Relaxed structures from a DFT study of Al on Si's site at the Lomer edge dislocation in Si (Fd-3m)

They can include metastable forms and reference structures, such as a clean host or a free molecule. Learned potentials proposed many of the starting structures, and made any amorphous part.

The host alone in the dipole's cell (Si560), relaxed in r2SCAN:
560
Lattice="19.118 -19.3038 -1.9265 19.1181 19.3038 1.9234 0 0 15.3992" pbc="T T T"
Si 19.198 -17.249 -0.002
Si 21.215 -15.866 -0.002
Si 17.388 -15.842 -0.002
Si 15.892 -11.68 -0.001
Si 19.627 -11.74 -0.002
Si 23.468 -11.733 -0.003
Si 12.125 -11.556 -0.002
Si 25.448 -10.368 -0.002
Si 10.193 -10.291 -0.001
Si 14.049 -10.293 -0.001
Si 17.782 -10.319 -0.002
Si 21.55 -10.346 -0.002
Si 8.273 -6.472 -0.001
Si 12.115 -6.472 -0.001
Si 15.825 -6.309 -0.001
Si 19.53 -6.194 -0.002
Si 23.396 -6.166 -0.003
Si 27.35 -6.034 -0.003
Si 31.274 -6.034 -0.002
Si 10.194 -5.238 -0.001
Si 6.49 -5.022 -0.001
Si 13.897 -5.022 -0.001
Si 17.577 -4.815 -0.002
Si 21.394 -4.806 -0.002
Si 25.288 -4.738 -0.003
Si 33.337 -4.739 -0.002
Si 29.312 -4.57 -0.002
Si 9.003 -1.244 -0.001
Si 11.385 -1.245 -0.001
Si 5.41 -0.765 -0.001
Si 14.976 -0.764 -0.001
Si 1.539 -0.709 0
Si 18.849 -0.709 -0.001
Si 22.722 -0.666 -0.002
Si 35.903 -0.666 -0.003
Si 26.664 -0.543 -0.002
Si 31.96 -0.543 -0.003
Si 18.848 -18.592 1.923
Si 17.578 -14.486 1.923
Si 21.394 -14.496 1.923
Si 19.53 -13.107 1.923
Si 23.395 -13.135 1.922
Si 15.824 -12.993 1.924
Si 10.194 -9.011 1.924
Si 14.049 -9.009 1.924
Si 17.782 -8.984 1.923
Si 21.55 -8.955 1.922
Si 25.449 -8.933 1.922
Si 29.312 -8.925 1.922
Si 8.261 -7.746 1.924
Si 12.125 -7.746 1.924
Si 15.893 -7.622 1.923
Si 19.626 -7.561 1.923
Si 23.469 -7.568 1.922
Si 27.375 -7.482 1.922
Si 10.194 -3.992 1.924
Si 6.583 -3.721 1.924
Si 13.805 -3.722 1.924
Si 17.389 -3.459 1.923
Si 21.215 -3.435 1.923
Si 25.162 -3.34 1.922
Si 33.462 -3.341 1.922
Si 29.312 -3.109 1.923
Si 8.505 -2.477 1.924
Si 11.883 -2.478 1.924
Si 4.986 -2.098 1.924
Si 15.401 -2.098 1.923
Si 19.198 -2.052 1.923
Si 23.056 -2.02 1.923
Si 35.568 -2.019 1.922
Si 27.057 -1.893 1.923
Si 31.567 -1.894 1.922
Si 7.939 1.895 1.924
Si 12.448 1.895 1.924
Si 3.937 2.021 1.924
Si 16.451 2.022 1.923
Si 20.309 2.055 1.923
Si 24.105 2.1 1.923
Si 34.52 2.1 1.921
Si 27.623 2.48 1.92
Si 31 2.478 1.924
Si 10.193 3.111 1.924
Si 6.043 3.343 1.924
Si 14.343 3.342 1.924
Si 18.291 3.438 1.924
Si 22.118 3.462 1.924
Si 25.701 3.724 1.923
Si 32.922 3.723 1.922
Si 29.312 3.994 1.923
Si 8.257 7.484 1.924
Si 12.131 7.484 1.924
Si 16.037 7.571 1.924
Si 19.879 7.564 1.924
Si 23.612 7.624 1.922
Si 27.38 7.747 1.923
Si 10.194 8.928 1.924
Si 14.057 8.935 1.924
Si 17.955 8.957 1.924
Si 21.723 8.986 1.923
Si 25.456 9.011 1.923
Si 23.68 12.995 1.923
Si 16.11 13.138 1.924
Si 19.975 13.11 1.923
Si 18.111 14.498 1.924
Si 21.928 14.488 1.923
Si 19.197 -17.249 3.848
Si 21.214 -15.867 3.847
Si 17.388 -15.842 3.847
Si 15.893 -11.68 3.848
Si 19.627 -11.74 3.848
Si 23.468 -11.733 3.847
Si 12.126 -11.556 3.848
Si 25.448 -10.368 3.847
Si 10.194 -10.291 3.849
Si 14.049 -10.293 3.849
Si 17.782 -10.319 3.848
Si 21.55 -10.346 3.847
Si 8.273 -6.472 3.849
Si 12.114 -6.472 3.849
Si 15.826 -6.31 3.848
Si 19.529 -6.194 3.848
Si 23.396 -6.166 3.847
Si 27.35 -6.034 3.847
Si 31.274 -6.034 3.847
Si 10.193 -5.238 3.849
Si 6.49 -5.022 3.849
Si 13.897 -5.023 3.849
Si 17.577 -4.815 3.848
Si 21.394 -4.806 3.848
Si 25.287 -4.738 3.847
Si 33.336 -4.739 3.847
Si 29.312 -4.57 3.847
Si 9.003 -1.244 3.849
Si 11.385 -1.245 3.849
Si 5.41 -0.765 3.849
Si 14.976 -0.764 3.848
Si 1.539 -0.709 3.849
Si 18.849 -0.709 3.848
Si 22.722 -0.666 3.848
Si 35.902 -0.666 3.846
Si 26.664 -0.543 3.848
Si 31.96 -0.543 3.847
Si 7.545 0.545 3.849
Si 12.842 0.545 3.849
Si 3.603 0.668 3.849
Si 16.784 0.669 3.848
Si 20.658 0.712 3.848
Si 24.529 0.767 3.848
Si 34.095 0.767 3.846
Si 28.12 1.247 3.845
Si 30.502 1.245 3.848
Si 10.194 4.572 3.849
Si 6.169 4.741 3.849
Si 14.218 4.74 3.849
Si 18.112 4.808 3.849
Si 21.928 4.818 3.848
Si 25.608 5.024 3.848
Si 33.015 5.024 3.847
Si 29.312 5.24 3.848
Si 8.231 6.036 3.849
Si 12.156 6.036 3.849
Si 16.11 6.168 3.849
Si 19.976 6.196 3.848
Si 23.68 6.312 3.847
Si 27.391 6.473 3.848
Si 31.233 6.473 3.846
Si 17.955 10.348 3.849
Si 21.723 10.321 3.848
Si 25.456 10.295 3.848
Si 14.057 10.371 3.849
Si 16.037 11.735 3.849
Si 19.878 11.743 3.848
Si 23.613 11.682 3.848
Si 12.131 11.822 3.849
Si 22.117 15.844 3.848
Si 18.291 15.869 3.849
Si 20.308 17.251 3.848
Si 18.848 -18.593 5.773
Si 17.577 -14.486 5.773
Si 21.394 -14.496 5.772
Si 19.53 -13.107 5.772
Si 23.395 -13.135 5.772
Si 15.824 -12.993 5.773
Si 10.193 -9.012 5.774
Si 14.049 -9.009 5.773
Si 17.782 -8.984 5.773
Si 21.55 -8.955 5.772
Si 25.449 -8.933 5.772
Si 29.312 -8.926 5.772
Si 8.262 -7.746 5.774
Si 12.125 -7.747 5.774
Si 15.893 -7.622 5.773
Si 19.626 -7.561 5.773
Si 23.469 -7.568 5.772
Si 27.375 -7.482 5.772
Si 10.193 -3.992 5.774
Si 6.583 -3.721 5.774
Si 13.805 -3.722 5.773
Si 17.388 -3.459 5.773
Si 21.215 -3.435 5.773
Si 25.163 -3.34 5.772
Si 33.462 -3.341 5.772
Si 29.313 -3.109 5.772
Si 8.505 -2.477 5.774
Si 11.883 -2.479 5.774
Si 4.986 -2.098 5.774
Si 15.401 -2.098 5.773
Si 19.198 -2.052 5.773
Si 23.055 -2.019 5.773
Si 35.568 -2.019 5.771
Si 27.057 -1.893 5.773
Si 31.567 -1.893 5.772
Si 7.938 1.895 5.774
Si 12.449 1.895 5.774
Si 3.937 2.022 5.774
Si 16.451 2.022 5.773
Si 20.309 2.055 5.773
Si 24.105 2.1 5.773
Si 34.52 2.1 5.771
Si 27.623 2.48 5.77
Si 31 2.478 5.774
Si 10.193 3.111 5.774
Si 6.043 3.343 5.774
Si 14.344 3.343 5.774
Si 18.291 3.438 5.774
Si 22.118 3.462 5.774
Si 25.701 3.724 5.773
Si 32.922 3.723 5.772
Si 29.312 3.994 5.773
Si 8.257 7.484 5.774
Si 12.131 7.484 5.774
Si 16.037 7.57 5.774
Si 19.879 7.564 5.773
Si 23.612 7.624 5.772
Si 27.38 7.748 5.773
Si 10.194 8.928 5.774
Si 14.057 8.935 5.774
Si 17.955 8.957 5.774
Si 21.723 8.986 5.773
Si 25.456 9.011 5.773
Si 23.68 12.995 5.773
Si 16.11 13.138 5.774
Si 19.975 13.11 5.773
Si 18.111 14.498 5.773
Si 21.927 14.488 5.773
Si 19.198 -17.249 7.698
Si 21.215 -15.866 7.697
Si 17.389 -15.842 7.698
Si 15.892 -11.68 7.698
Si 19.627 -11.74 7.697
Si 23.468 -11.733 7.697
Si 12.126 -11.556 7.698
Si 25.448 -10.368 7.697
Si 10.193 -10.292 7.699
Si 14.049 -10.293 7.698
Si 17.782 -10.319 7.698
Si 21.55 -10.346 7.697
Si 8.273 -6.472 7.699
Si 12.115 -6.472 7.698
Si 15.826 -6.31 7.698
Si 19.53 -6.194 7.698
Si 23.396 -6.166 7.697
Si 27.35 -6.034 7.697
Si 31.274 -6.034 7.697
Si 10.194 -5.238 7.699
Si 6.49 -5.022 7.699
Si 13.898 -5.023 7.698
Si 17.577 -4.815 7.698
Si 21.394 -4.806 7.698
Si 25.288 -4.738 7.697
Si 33.337 -4.739 7.697
Si 29.312 -4.57 7.697
Si 9.003 -1.244 7.699
Si 11.385 -1.245 7.699
Si 5.41 -0.765 7.699
Si 14.976 -0.765 7.698
Si 1.539 -0.709 7.699
Si 18.849 -0.709 7.698
Si 22.722 -0.667 7.698
Si 35.902 -0.666 7.696
Si 26.664 -0.543 7.698
Si 31.96 -0.543 7.697
Si 7.545 0.545 7.699
Si 12.841 0.545 7.699
Si 3.603 0.668 7.699
Si 16.784 0.668 7.698
Si 20.658 0.712 7.698
Si 24.529 0.767 7.698
Si 34.095 0.767 7.696
Si 28.12 1.246 7.695
Si 30.502 1.246 7.699
Si 10.194 4.572 7.699
Si 6.169 4.741 7.699
Si 14.218 4.741 7.699
Si 18.112 4.808 7.698
Si 21.928 4.818 7.698
Si 25.608 5.025 7.697
Si 33.015 5.024 7.696
Si 29.312 5.239 7.698
Si 8.231 6.036 7.699
Si 12.156 6.036 7.699
Si 16.11 6.168 7.699
Si 19.976 6.197 7.698
Si 23.68 6.312 7.697
Si 27.391 6.473 7.698
Si 31.232 6.474 7.696
Si 17.955 10.348 7.699
Si 21.723 10.321 7.698
Si 25.456 10.295 7.698
Si 14.057 10.371 7.699
Si 16.037 11.735 7.699
Si 19.878 11.742 7.698
Si 23.612 11.682 7.698
Si 12.13 11.822 7.699
Si 22.117 15.844 7.698
Si 18.291 15.869 7.698
Si 20.308 17.251 7.698
Si 18.848 -18.592 9.623
Si 17.578 -14.486 9.622
Si 21.394 -14.496 9.622
Si 19.53 -13.107 9.622
Si 23.395 -13.135 9.622
Si 15.824 -12.993 9.623
Si 10.193 -9.011 9.623
Si 14.049 -9.009 9.623
Si 17.782 -8.984 9.623
Si 21.55 -8.954 9.622
Si 25.449 -8.933 9.622
Si 29.312 -8.925 9.622
Si 8.261 -7.746 9.624
Si 12.125 -7.746 9.623
Si 15.893 -7.622 9.623
Si 19.626 -7.561 9.623
Si 23.469 -7.568 9.622
Si 27.375 -7.482 9.622
Si 10.194 -3.992 9.624
Si 6.583 -3.721 9.624
Si 13.805 -3.722 9.623
Si 17.388 -3.459 9.623
Si 21.215 -3.435 9.622
Si 25.162 -3.341 9.622
Si 33.462 -3.341 9.622
Si 29.312 -3.109 9.622
Si 8.505 -2.477 9.624
Si 11.883 -2.478 9.623
Si 4.986 -2.098 9.624
Si 15.401 -2.098 9.623
Si 19.197 -2.052 9.623
Si 23.055 -2.019 9.623
Si 35.568 -2.019 9.621
Si 27.057 -1.893 9.623
Si 31.567 -1.894 9.622
Si 7.938 1.895 9.623
Si 12.448 1.895 9.624
Si 3.937 2.022 9.624
Si 16.451 2.022 9.623
Si 20.309 2.055 9.623
Si 24.105 2.1 9.623
Si 34.52 2.1 9.621
Si 27.623 2.48 9.62
Si 31 2.478 9.623
Si 10.193 3.111 9.624
Si 6.043 3.343 9.624
Si 14.343 3.343 9.624
Si 18.291 3.438 9.623
Si 22.118 3.462 9.623
Si 25.701 3.724 9.622
Si 32.922 3.723 9.621
Si 29.312 3.994 9.623
Si 8.257 7.484 9.624
Si 12.13 7.484 9.624
Si 16.037 7.571 9.624
Si 19.879 7.564 9.623
Si 23.612 7.625 9.622
Si 27.38 7.747 9.623
Si 10.194 8.928 9.624
Si 14.057 8.935 9.624
Si 17.955 8.957 9.624
Si 21.723 8.986 9.623
Si 25.456 9.011 9.623
Si 23.68 12.995 9.622
Si 16.11 13.137 9.624
Si 19.975 13.11 9.623
Si 18.111 14.498 9.623
Si 21.927 14.488 9.623
Si 19.198 -17.249 11.548
Si 21.215 -15.866 11.547
Si 17.389 -15.842 11.547
Si 15.893 -11.68 11.548
Si 19.627 -11.74 11.547
Si 23.468 -11.733 11.547
Si 12.126 -11.556 11.547
Si 25.448 -10.368 11.547
Si 10.194 -10.291 11.548
Si 14.049 -10.293 11.548
Si 17.782 -10.319 11.548
Si 21.55 -10.345 11.547
Si 8.273 -6.471 11.548
Si 12.114 -6.472 11.548
Si 15.826 -6.31 11.548
Si 19.529 -6.194 11.547
Si 23.396 -6.166 11.547
Si 27.35 -6.033 11.547
Si 31.274 -6.034 11.547
Si 10.193 -5.238 11.549
Si 6.49 -5.022 11.549
Si 13.898 -5.023 11.548
Si 17.577 -4.815 11.548
Si 21.394 -4.806 11.547
Si 25.288 -4.738 11.547
Si 33.336 -4.738 11.547
Si 29.312 -4.57 11.547
Si 9.003 -1.244 11.549
Si 11.385 -1.245 11.549
Si 5.41 -0.765 11.549
Si 14.976 -0.765 11.548
Si 1.539 -0.709 11.549
Si 18.848 -0.709 11.548
Si 22.722 -0.666 11.548
Si 35.902 -0.666 11.546
Si 26.664 -0.543 11.548
Si 31.96 -0.543 11.546
Si 7.545 0.545 11.548
Si 12.841 0.545 11.549
Si 3.603 0.668 11.549
Si 16.784 0.669 11.548
Si 20.658 0.712 11.548
Si 24.529 0.767 11.548
Si 34.095 0.767 11.546
Si 28.12 1.247 11.545
Si 30.502 1.245 11.548
Si 10.194 4.572 11.548
Si 6.169 4.741 11.549
Si 14.218 4.74 11.549
Si 18.112 4.808 11.548
Si 21.928 4.818 11.548
Si 25.607 5.024 11.547
Si 33.015 5.024 11.546
Si 29.312 5.24 11.548
Si 8.231 6.036 11.548
Si 12.156 6.036 11.549
Si 16.11 6.168 11.549
Si 19.976 6.196 11.548
Si 23.68 6.312 11.547
Si 27.39 6.473 11.548
Si 31.232 6.474 11.546
Si 17.955 10.348 11.548
Si 21.723 10.322 11.547
Si 25.456 10.295 11.548
Si 14.057 10.371 11.549
Si 16.037 11.735 11.549
Si 19.878 11.743 11.548
Si 23.613 11.682 11.547
Si 12.131 11.822 11.548
Si 22.117 15.844 11.548
Si 18.291 15.869 11.548
Si 20.308 17.251 11.548
Si 18.848 -18.592 13.472
Si 17.578 -14.486 13.472
Si 21.394 -14.496 13.472
Si 19.53 -13.107 13.472
Si 23.395 -13.135 13.472
Si 15.825 -12.993 13.473
Si 10.193 -9.011 13.473
Si 14.049 -9.009 13.473
Si 17.782 -8.983 13.473
Si 21.551 -8.955 13.472
Si 25.449 -8.933 13.472
Si 29.312 -8.926 13.472
Si 8.262 -7.746 13.473
Si 12.125 -7.747 13.473
Si 15.893 -7.622 13.473
Si 19.626 -7.561 13.472
Si 23.469 -7.568 13.472
Si 27.375 -7.482 13.472
Si 10.193 -3.992 13.474
Si 6.583 -3.721 13.474
Si 13.805 -3.722 13.473
Si 17.388 -3.459 13.473
Si 21.215 -3.435 13.472
Si 25.162 -3.34 13.472
Si 33.462 -3.341 13.472
Si 29.313 -3.109 13.472
Si 8.505 -2.477 13.474
Si 11.883 -2.478 13.473
Si 4.986 -2.098 13.474
Si 15.401 -2.098 13.473
Si 19.197 -2.052 13.473
Si 23.055 -2.019 13.473
Si 35.568 -2.019 13.471
Si 27.057 -1.893 13.472
Si 31.567 -1.893 13.472
Si 7.938 1.895 13.473
Si 12.449 1.895 13.474
Si 3.937 2.022 13.474
Si 16.451 2.022 13.473
Si 20.309 2.055 13.473
Si 24.105 2.1 13.473
Si 34.52 2.1 13.471
Si 27.623 2.48 13.47
Si 31 2.478 13.473
Si 10.193 3.111 13.473
Si 6.043 3.343 13.474
Si 14.344 3.343 13.474
Si 18.291 3.438 13.473
Si 22.118 3.462 13.473
Si 25.701 3.724 13.472
Si 32.922 3.723 13.471
Si 29.312 3.994 13.472
Si 8.257 7.484 13.473
Si 12.13 7.484 13.473
Si 16.037 7.571 13.473
Si 19.879 7.564 13.473
Si 23.612 7.624 13.472
Si 27.38 7.748 13.472
Si 10.194 8.928 13.473
Si 14.057 8.935 13.473
Si 17.955 8.957 13.473
Si 21.723 8.986 13.472
Si 25.456 9.011 13.473
Si 23.68 12.995 13.472
Si 16.11 13.138 13.473
Si 19.975 13.11 13.473
Si 18.111 14.499 13.473
Si 21.927 14.488 13.473
Si 7.545 0.545 15.398
Si 12.841 0.545 15.398
Si 3.603 0.668 15.399
Si 16.784 0.669 15.398
Si 20.657 0.712 15.398
Si 24.529 0.767 15.398
Si 34.095 0.767 15.396
Si 28.12 1.247 15.395
Si 30.502 1.246 15.398
Si 10.194 4.572 15.398
Si 6.169 4.741 15.398
Si 14.218 4.741 15.398
Si 18.112 4.808 15.398
Si 21.928 4.818 15.398
Si 25.608 5.025 15.397
Si 33.015 5.024 15.396
Si 29.312 5.239 15.397
Si 8.231 6.036 15.398
Si 12.156 6.036 15.398
Si 16.11 6.168 15.398
Si 19.976 6.197 15.398
Si 23.68 6.312 15.397
Si 27.391 6.473 15.397
Si 31.232 6.473 15.396
Si 17.955 10.348 15.398
Si 21.723 10.321 15.397
Si 25.456 10.295 15.398
Si 14.057 10.371 15.398
Si 16.037 11.735 15.398
Si 19.878 11.742 15.398
Si 23.613 11.682 15.397
Si 12.13 11.822 15.398
Si 22.117 15.844 15.397
Si 18.291 15.869 15.398
Si 20.308 17.251 15.398
